Relaxed crystal structures

BaAuIn3 (I4mm), relaxed in r2SCAN:
{"group": "I4mm", "cell": {"a": 4.801, "c": 12.08}, "sites": [["Ba", "2a", 0, 0, 0], ["In", "4b", 0, 0.5, 0.2419], ["In", "2a", 0, 0, 0.3922], ["Au", "2a", 0, 0, 0.6193]]}

BaAu4In4 (I422), relaxed in r2SCAN:
{"group": "I422", "cell": {"a": 9.382, "c": 5.422}, "sites": [["Ba", "2a", 0, 0, 0], ["In", "8j", 0.1217, 0.6217, 0.25], ["Au", "8j", 0.3269, 0.8269, 0.25]]}

BaTl2In2 (I4/mmm), relaxed in r2SCAN:
{"group": "I4/mmm", "cell": {"a": 5.05, "c": 12.48}, "sites": [["Ba", "2a", 0, 0, 0], ["In", "4d", 0, 0.5, 0.25], ["Tl", "4e", 0, 0, 0.3826]]}

BaTl2In2 (I4/mmm), relaxed in r2SCAN:
{"group": "I4/mmm", "cell": {"a": 5.158, "c": 11.931}, "sites": [["Ba", "2a", 0, 0, 0], ["Tl", "4d", 0, 0.5, 0.25], ["In", "4e", 0, 0, 0.3819]]}

BaTlIn2Pb (I-4m2), relaxed in r2SCAN:
{"group": "I-4m2", "cell": {"a": 5.263, "c": 11.769}, "sites": [["Ba", "2a", 0, 0, 0], ["Tl", "2c", 0, 0.5, 0.25], ["Pb", "2d", 0, 0.5, 0.75], ["In", "4e", 0, 0, 0.3799]]}

BaIn2Pb2 (I4/mmm), relaxed in r2SCAN:
{"group": "I4/mmm", "cell": {"a": 5.405, "c": 11.402}, "sites": [["Ba", "2a", 0, 0, 0], ["Pb", "4d", 0, 0.5, 0.25], ["In", "4e", 0, 0, 0.3765]]}

BaIn2PbBi (I-4m2), relaxed in r2SCAN:
{"group": "I-4m2", "cell": {"a": 5.573, "c": 10.881}, "sites": [["Ba", "2a", 0, 0, 0], ["Pb", "2c", 0, 0.5, 0.25], ["Bi", "2d", 0, 0.5, 0.75], ["In", "4e", 0, 0, 0.3705]]}
